Relaxed structures: bilayer TaNi2TeSe

The layers stand free in vacuum.

One layer alone (4 Ni, 2 Se, 2 Ta and 2 Te atoms), relaxed in r2SCAN+rVV10:
10
Lattice="3.4714 0 0 0 6.4371 0 0 0 29.16" pbc="T T F"
Te 0.868 0.617 16.208
Se 2.604 3.835 16.298
Ni 2.604 1.857 17.592
Ni 2.604 5.814 17.592
Ta 0.868 3.836 18.291
Ta 0.868 0.617 19.181
Ni 2.604 2.595 19.88
Ni 2.604 5.075 19.88
Se 2.604 0.617 21.174
Te 0.868 3.835 21.264
